Relaxed structures from a DFT study of Te on As's site at the As core of the 90° Shockley partial in GaAs (F-43m)

They can include metastable forms and reference structures, such as a clean host or a free molecule. Learned potentials proposed many of the starting structures, and made any amorphous part.

The defect in the dipole's cell (As287Ga288Te, charge +1), relaxed in r2SCAN:
576
Lattice="19.6274 -19.6999 0.0151 21.968 19.6999 -0.0305 0 0 16.0337" pbc="T T T"
As 20.437 -16.825 0.011
Ga 22.729 -15.996 0.01
As 15.689 -13.527 0.011
As 22.627 -13.539 0.007
Ga 18.015 -12.704 0.011
As 10.981 -10.247 0.02
As 17.975 -10.246 0.008
Ga 20.296 -9.432 0.006
As 20.327 -6.974 0.006
As 27.2 -6.994 0
Ga 22.644 -6.154 0.003
Ga 29.503 -6.212 0.02
Ga 8.596 -6.112 0.017
Ga 15.708 -6.137 0
As 29.559 -3.751 0.014
As 36.24 -3.81 -0.003
As 8.505 -3.657 0.016
As 22.763 -3.693 0.001
Ga 3.812 -2.863 0.014
Ga 18.192 -2.868 0
Ga 25.081 -2.868 -0.006
As 18.533 -0.424 0
Ga 1.111 0.417 0.022
As 35.483 2.817 0.03
As 21.133 2.871 -0.004
As 14.357 2.997 -0.01
Ga 16.638 3.748 -0.001
Ga 23.457 3.713 -0.005
Ga 37.795 3.718 -0.004
As 30.587 6.148 0.04
As 16.708 6.182 0.005
As 23.572 6.167 -0.002
Ga 18.999 6.989 -0.002
Ga 25.895 6.989 0.008
Ga 32.946 6.967 0.009
As 12.133 9.405 -0.012
As 19.021 9.435 0.003
As 25.941 9.446 -0.001
Ga 14.428 10.196 0.026
Ga 21.316 10.265 -0.006
Ga 28.264 10.273 0.011
As 21.28 12.719 -0.009
As 28.245 12.733 -0.006
Ga 16.692 13.448 -0.005
Ga 23.582 13.546 -0.012
As 23.475 16.001 -0.021
Ga 18.859 16.791 -0.017
As 3.45 -0.414 0.077
Ga 7.91 0.397 0.057
As 14.406 12.636 0.069
Ga 31.873 -3.055 0.229
Ga 13.888 0.615 0.269
Ga 30.445 3.698 0.251
As 32.433 -0.666 0.772
Ga 11.644 0.606 1.302
As 34.735 -0.63 1.756
Ga 12.182 -6.046 1.943
As 12.244 -3.566 1.851
Ga 24.318 0.426 1.937
As 10.969 2.927 1.894
Ga 8.705 7.006 1.945
As 16.998 -16.816 2.02
Ga 19.303 -15.981 2.018
As 19.177 -13.531 2.013
As 26.047 -13.508 1.988
Ga 14.485 -12.735 2.017
Ga 21.484 -12.713 2.009
As 14.471 -10.256 2.009
As 21.443 -10.259 2.007
As 28.306 -10.262 1.989
Ga 30.615 -9.517 2.002
Ga 9.817 -9.38 2.031
Ga 16.809 -9.429 2.014
Ga 23.745 -9.435 2.007
As 30.606 -7.088 2.009
As 16.844 -6.963 2.019
As 23.77 -6.982 2.006
As 9.83 -6.892 2.015
Ga 19.181 -6.152 2.012
Ga 26.074 -6.179 2.002
As 5.025 -3.665 2.026
As 19.307 -3.692 2.017
As 26.165 -3.72 1.999
Ga 35.115 -3.053 2.014
Ga 21.642 -2.859 2.002
Ga 28.468 -2.942 2.016
Ga 14.687 -2.809 1.978
As 28.782 -0.479 1.953
As 21.968 -0.41 1.985
Ga 17.5 0.41 2.031
Ga 39.285 0.43 1.978
As 4.241 2.872 1.999
As 17.712 2.867 2.004
As 24.612 2.875 1.993
Ga 34.163 3.596 2.012
Ga 20.011 3.699 2.004
Ga 26.967 3.684 2.021
Ga 6.495 3.751 1.96
Ga 13.21 3.815 1.968
As 34.106 6.086 2
As 13.269 6.234 2.001
As 20.122 6.153 2.003
As 27.076 6.15 2.004
Ga 15.571 6.979 2.01
Ga 22.426 6.991 2.004
As 15.58 9.415 2.026
As 22.468 9.448 2.002
As 29.457 9.452 2.018
Ga 17.869 10.233 2.01
Ga 24.779 10.279 2.003
As 17.834 12.68 2.011
As 24.759 12.737 1.996
Ga 20.117 13.52 1.998
Ga 27.077 13.576 2.001
As 20.009 15.974 1.988
Ga 22.289 16.816 1.982
As 21.965 19.273 1.988
Ga 32.893 -6.324 2.12
Ga 7.347 -2.79 2.063
As 15.211 -0.4 2.06
Ga 4.651 0.424 2.065
Ga 29.416 6.975 2.058
As 7.033 -0.338 2.202
As 31.705 2.775 2.16
As 32.864 -3.892 2.25
Ga 31.013 0.402 2.465
As 11.756 -0.362 3.632
Ga 11.195 -2.749 3.912
As 38.081 -0.432 3.916
Ga 27.637 0.406 3.908
Ga 35.704 0.414 3.889
Ga 9.859 3.797 3.923
As 9.846 6.229 3.941
As 20.447 -16.823 4.02
Ga 22.739 -15.994 4.022
As 15.681 -13.539 4.015
As 22.623 -13.544 4.014
Ga 18.008 -12.715 4.014
Ga 24.914 -12.724 4.007
As 10.982 -10.255 4.026
As 17.975 -10.257 4.013
As 24.867 -10.277 4.008
Ga 27.162 -9.483 3.998
Ga 13.308 -9.381 4.005
Ga 20.296 -9.44 4.011
As 20.33 -6.983 4.01
As 27.159 -7.048 4.006
As 13.326 -6.895 3.982
Ga 29.467 -6.341 4.013
Ga 22.642 -6.155 4.007
Ga 15.684 -6.107 4.02
Ga 8.674 -5.995 4.027
As 29.461 -3.923 4.003
As 36.242 -3.775 4.038
As 22.76 -3.699 4.003
As 15.78 -3.642 4.029
As 8.702 -3.49 4.03
Ga 3.786 -2.874 4.019
Ga 25.072 -2.878 4
Ga 18.162 -2.849 4.018
As 3.447 -0.42 4.018
As 25.342 -0.423 3.975
Ga 1.133 0.423 3.997
Ga 14.054 0.394 4.047
Ga 20.868 0.42 4.024
As 28.137 2.832 4.027
As 14.282 2.867 3.956
As 21.143 2.872 4.005
As 35.417 2.858 3.994
As 7.576 2.996 3.989
Ga 16.575 3.68 4.001
Ga 23.467 3.709 4.002
Ga 37.76 3.705 3.978
As 16.677 6.135 4.012
As 23.587 6.169 4.001
Ga 12.136 7.011 4.003
Ga 18.974 6.958 4.006
Ga 25.912 7 4.005
Ga 32.936 6.956 4.013
As 12.128 9.439 4.01
As 19.009 9.41 4.008
As 25.964 9.467 4.002
Ga 14.438 10.183 4.041
Ga 21.303 10.251 4.006
Ga 28.292 10.317 4.013
As 21.271 12.706 4.002
As 28.305 12.796 4
Ga 16.69 13.472 4.023
Ga 23.571 13.536 3.997
As 23.457 15.989 3.988
Ga 18.855 16.814 3.983
As 18.522 -0.407 4.075
Ga 30.554 3.621 4.149
As 30.59 6.107 4.074
As 14.425 12.613 4.084
Ga 31.67 -3.052 4.245
Ga 8.072 0.607 4.288
As 31.153 -0.643 4.773
Ga 10.31 0.597 5.327
As 28.849 -0.623 5.763
As 34.777 -0.481 5.93
Ga 39.256 0.42 5.93
As 10.94 2.92 5.905
As 16.962 -16.824 6.015
Ga 19.278 -15.994 6.02
As 19.165 -13.539 6.021
As 26.046 -13.506 6.025
Ga 14.513 -12.694 6.017
Ga 21.475 -12.723 6.02
As 21.434 -10.267 6.018
As 28.309 -10.263 6.002
As 14.488 -10.23 6.005
Ga 30.61 -9.49 6.031
Ga 9.815 -9.383 6.028
Ga 16.822 -9.42 6.014
Ga 23.736 -9.446 6.01
As 30.604 -7.058 6.04
As 16.857 -6.963 6.009
As 23.756 -6.995 6.013
As 9.829 -6.896 6.028
Ga 19.191 -6.152 6.013
Ga 26.06 -6.207 6.011
Ga 12.178 -6.048 6.007
As 26.127 -3.759 6.011
As 5.001 -3.693 6.014
As 19.318 -3.697 6.009
As 12.231 -3.563 6.005
Ga 28.423 -3.03 5.986
Ga 21.652 -2.865 6.01
Ga 35.08 -2.948 6.02
Ga 7.309 -2.809 6.013
As 21.986 -0.418 6.018
Ga 24.3 0.44 5.998
As 4.239 2.877 6.013
As 17.688 2.863 6.011
As 24.609 2.886 6.008
Ga 13.23 3.708 5.97
Ga 20 3.687 6.004
Ga 26.959 3.707 6
Ga 34.235 3.699 6.034
Ga 6.504 3.754 6.018
As 20.116 6.145 6.009
As 13.255 6.157 5.991
As 27.069 6.167 6.012
As 34.156 6.159 6.009
Ga 8.711 6.997 5.963
Ga 15.552 6.952 6.018
Ga 22.423 6.981 6.004
Ga 29.409 6.986 6.045
As 15.574 9.393 6.041
As 22.464 9.437 6.006
As 29.453 9.46 6.02
Ga 17.866 10.215 6.013
Ga 24.775 10.265 6.004
As 17.841 12.662 6.013
As 24.749 12.722 5.999
Ga 20.116 13.527 6.003
Ga 27.063 13.557 5.996
As 20.008 15.986 5.992
Ga 22.29 16.827 5.991
As 21.978 19.287 5.965
Ga 32.898 -6.298 6.094
Ga 14.643 -2.781 6.056
As 6.753 -0.401 6.094
Ga 4.474 0.415 6.055
Ga 17.322 0.417 6.072
As 31.908 2.827 6.146
As 32.868 -3.86 6.175
As 14.931 -0.332 6.197
Ga 32.551 0.444 6.457
As 10.2 -0.388 7.636
Ga 10.818 -2.773 7.912
As 25.504 -0.422 7.938
Ga 27.891 0.42 7.895
Ga 35.935 0.391 7.882
Ga 9.874 3.767 7.926
As 20.438 -16.824 8.023
Ga 22.731 -15.995 8.025
As 15.685 -13.528 8.024
As 22.627 -13.539 8.023
Ga 18.01 -12.706 8.027
Ga 24.91 -12.681 8.016
As 10.981 -10.243 8.035
As 17.973 -10.247 8.024
As 24.88 -10.237 8.016
Ga 13.318 -9.409 8.012
Ga 20.295 -9.433 8.022
Ga 27.184 -9.442 8.006
As 20.327 -6.975 8.023
As 27.202 -6.992 8.017
As 13.357 -6.939 7.989
Ga 22.644 -6.154 8.019
Ga 29.505 -6.208 8.036
Ga 8.596 -6.11 8.033
Ga 15.707 -6.137 8.016
As 36.23 -3.799 8.005
As 8.506 -3.656 8.034
As 15.833 -3.683 8.011
As 22.764 -3.693 8.018
As 29.561 -3.747 8.029
Ga 3.812 -2.862 8.031
Ga 18.192 -2.868 8.017
Ga 25.082 -2.866 8.01
As 18.533 -0.425 8.017
As 38.228 -0.437 7.966
Ga 1.111 0.417 8.037
Ga 20.85 0.421 8
As 35.446 2.829 8.016
As 7.631 2.877 7.999
As 21.13 2.871 8.011
As 28.172 2.861 7.978
As 14.357 2.997 8.008
Ga 16.637 3.747 8.017
Ga 23.452 3.713 8.003
Ga 37.762 3.716 8.002
As 30.596 6.116 8.04
As 9.841 6.201 7.962
As 16.707 6.182 8.023
As 23.572 6.167 8.012
Ga 12.138 6.974 7.993
Ga 18.998 6.988 8.015
Ga 25.897 6.989 8.011
Ga 32.934 6.972 8.007
As 12.133 9.405 8.004
As 19.022 9.434 8.02
As 25.941 9.447 8.012
Ga 14.428 10.197 8.043
Ga 21.316 10.266 8.011
Ga 28.263 10.279 8.018
As 21.281 12.72 8.007
As 28.244 12.738 8.008
Ga 16.688 13.457 8.008
Ga 23.582 13.547 8.004
As 23.475 16.001 7.995
Ga 18.851 16.797 7.998
As 3.45 -0.413 8.094
Ga 7.911 0.397 8.075
Ga 30.57 3.63 8.074
As 14.405 12.638 8.085
Ga 31.87 -3.023 8.233
Ga 13.888 0.615 8.286
As 32.433 -0.628 8.74
Ga 11.644 0.606 9.32
As 34.727 -0.623 9.755
As 12.244 -3.566 9.868
Ga 24.32 0.426 9.946
As 10.969 2.927 9.912
As 16.998 -16.816 10.017
Ga 19.303 -15.981 10.028
As 19.177 -13.53 10.027
As 26.047 -13.508 10.005
Ga 14.486 -12.733 10.028
Ga 21.484 -12.713 10.025
As 14.471 -10.255 10.024
As 21.443 -10.259 10.023
As 28.306 -10.262 10.006
Ga 30.615 -9.516 10.018
Ga 9.818 -9.378 10.042
Ga 16.809 -9.428 10.03
Ga 23.745 -9.435 10.023
As 30.605 -7.087 10.025
As 16.844 -6.962 10.035
As 23.77 -6.982 10.022
As 9.831 -6.891 10.032
Ga 19.182 -6.151 10.028
Ga 26.074 -6.179 10.018
Ga 12.182 -6.045 9.958
As 5.026 -3.665 10.043
As 19.308 -3.692 10.033
As 26.165 -3.719 10.015
Ga 35.108 -3.046 10.025
Ga 21.643 -2.859 10.018
Ga 28.468 -2.942 10.03
Ga 14.687 -2.808 9.995
As 28.789 -0.478 9.962
As 21.969 -0.41 10
Ga 17.5 0.41 10.048
Ga 39.282 0.43 9.985
As 4.241 2.872 10.015
As 17.712 2.867 10.021
As 24.611 2.876 9.996
Ga 34.161 3.6 10.012
Ga 20.011 3.699 10.02
Ga 26.965 3.686 9.986
Ga 6.495 3.752 9.976
Ga 13.21 3.815 9.986
As 34.107 6.089 10.001
As 13.269 6.234 10.018
As 20.123 6.153 10.019
As 27.075 6.153 10.009
Ga 8.705 7.006 9.961
Ga 15.571 6.979 10.027
Ga 22.426 6.991 10.017
Ga 29.413 6.984 10.028
As 15.58 9.415 10.043
As 22.468 9.448 10.017
As 29.456 9.459 10.022
Ga 17.869 10.234 10.024
Ga 24.78 10.279 10.015
As 17.834 12.681 10.022
As 24.759 12.738 10.012
Ga 20.117 13.521 10.013
Ga 27.077 13.576 10.017
As 20.009 15.975 9.999
Ga 22.288 16.816 9.997
As 21.963 19.273 10.001
Ga 32.89 -6.315 10.131
Ga 7.348 -2.79 10.08
As 15.211 -0.4 10.077
Ga 4.651 0.424 10.082
As 31.702 2.774 10.12
As 7.033 -0.338 10.219
As 32.857 -3.881 10.252
Ga 31.029 0.399 10.455
As 11.756 -0.362 11.649
Ga 11.195 -2.75 11.929
As 38.089 -0.434 11.929
Ga 27.64 0.391 11.914
Ga 35.711 0.402 11.877
Ga 30.413 3.722 11.944
Ga 9.859 3.797 11.941
As 20.445 -16.823 12.033
Ga 22.738 -15.994 12.037
As 15.686 -13.537 12.028
As 22.622 -13.545 12.03
Ga 18.013 -12.712 12.03
Ga 24.914 -12.724 12.024
As 10.983 -10.254 12.042
As 17.977 -10.256 12.029
As 24.866 -10.278 12.025
Ga 27.161 -9.485 12.015
Ga 13.311 -9.379 12.019
Ga 20.298 -9.439 12.027
As 20.331 -6.982 12.027
As 27.156 -7.05 12.023
As 13.327 -6.894 11.999
Ga 29.465 -6.346 12.029
Ga 22.643 -6.155 12.024
Ga 15.686 -6.106 12.037
Ga 8.674 -5.996 12.043
As 29.456 -3.929 12.019
As 36.247 -3.783 12.042
As 22.76 -3.699 12.02
As 15.781 -3.642 12.046
As 8.702 -3.491 12.048
Ga 3.786 -2.875 12.035
Ga 25.072 -2.879 12.016
Ga 18.163 -2.849 12.034
As 3.446 -0.421 12.034
As 25.341 -0.422 11.989
Ga 1.132 0.422 12.011
Ga 20.869 0.42 12.039
As 28.081 2.836 12.024
As 14.283 2.867 11.973
As 21.147 2.872 12.02
As 35.454 2.851 11.974
As 7.575 2.996 12.006
Ga 16.576 3.68 12.019
Ga 23.471 3.709 12.01
Ga 37.794 3.708 11.983
As 16.678 6.135 12.029
As 9.846 6.229 11.958
As 23.586 6.169 12.015
Ga 12.136 7.011 12.02
Ga 18.975 6.959 12.022
Ga 25.91 7.002 12.01
Ga 32.952 6.958 12.009
As 12.128 9.439 12.027
As 19.009 9.41 12.024
As 25.964 9.467 12.016
Ga 21.304 10.251 12.021
Ga 28.293 10.314 12.024
As 21.271 12.706 12.017
As 28.305 12.794 12.016
Ga 16.692 13.467 12.034
Ga 23.571 13.535 12.013
As 23.457 15.988 12.003
Ga 18.859 16.811 11.996
As 18.523 -0.406 12.092
Ga 14.054 0.394 12.064
As 30.579 6.164 12.071
Ga 14.437 10.187 12.055
As 14.423 12.617 12.096
Ga 31.669 -3.071 12.254
Ga 8.072 0.607 12.305
As 31.142 -0.663 12.769
Ga 10.31 0.597 13.343
As 28.849 -0.62 13.783
As 34.848 -0.513 13.944
Ga 39.26 0.418 13.946
As 10.94 2.92 13.922
As 16.971 -16.825 14.032
Ga 19.286 -15.994 14.036
As 19.167 -13.539 14.038
As 26.046 -13.506 14.042
Ga 14.533 -12.682 14.034
Ga 21.477 -12.722 14.037
As 21.435 -10.267 14.035
As 28.309 -10.264 14.019
As 14.493 -10.222 14.022
Ga 30.61 -9.491 14.047
Ga 9.817 -9.385 14.046
Ga 16.828 -9.416 14.031
Ga 23.737 -9.446 14.027
As 16.859 -6.96 14.026
As 23.756 -6.995 14.03
As 9.829 -6.898 14.045
Ga 26.06 -6.207 14.029
Ga 19.193 -6.15 14.03
Ga 12.178 -6.049 14.024
As 26.126 -3.758 14.029
As 5 -3.696 14.031
As 19.319 -3.696 14.025
As 12.231 -3.564 14.022
Ga 28.425 -3.032 14.004
Ga 35.102 -2.983 14.037
Ga 21.653 -2.865 14.026
Ga 7.308 -2.81 14.03
As 21.985 -0.417 14.034
Ga 24.299 0.439 14.014
As 4.237 2.877 14.03
As 17.691 2.863 14.028
As 24.604 2.886 14.025
Ga 13.23 3.708 13.987
Ga 20.005 3.687 14.021
Ga 26.943 3.724 14.018
Ga 34.444 3.743 14.044
Ga 6.502 3.754 14.035
As 20.118 6.146 14.026
As 13.255 6.158 14.008
As 27.057 6.177 14.029
As 34.168 6.177 14.025
Ga 8.71 6.997 13.98
Ga 15.551 6.953 14.034
Ga 22.425 6.98 14.021
As 22.465 9.436 14.023
As 29.452 9.464 14.039
Ga 17.867 10.214 14.029
Ga 24.777 10.263 14.021
As 17.841 12.66 14.028
As 24.749 12.72 14.016
Ga 20.117 13.525 14.019
Ga 27.064 13.553 14.013
As 20.01 15.984 14.006
Ga 22.292 16.825 14.007
As 21.981 19.285 13.982
As 30.604 -7.059 14.057
Ga 32.9 -6.301 14.111
Ga 14.643 -2.781 14.073
As 6.752 -0.401 14.111
Ga 4.473 0.414 14.071
Ga 17.323 0.418 14.088
Ga 29.39 6.994 14.067
As 15.573 9.395 14.055
As 32.874 -3.861 14.19
As 14.931 -0.332 14.214
Te 31.887 2.813 14.154
Ga 32.603 0.218 14.498
As 10.2 -0.389 15.653
Ga 10.817 -2.774 15.929
Ga 27.883 0.409 15.924
Ga 35.953 0.375 15.919
Ga 9.874 3.767 15.942
Ga 24.91 -12.681 16.033
As 24.88 -10.238 16.033
Ga 13.319 -9.41 16.032
Ga 27.184 -9.443 16.023
As 13.357 -6.94 16.007
As 15.833 -3.683 16.028
As 25.497 -0.422 15.956
As 38.244 -0.441 15.988
Ga 20.851 0.422 16.018
As 7.63 2.877 16.015
As 28.121 2.859 16.013
As 9.841 6.201 15.978
Ga 12.138 6.973 16.009
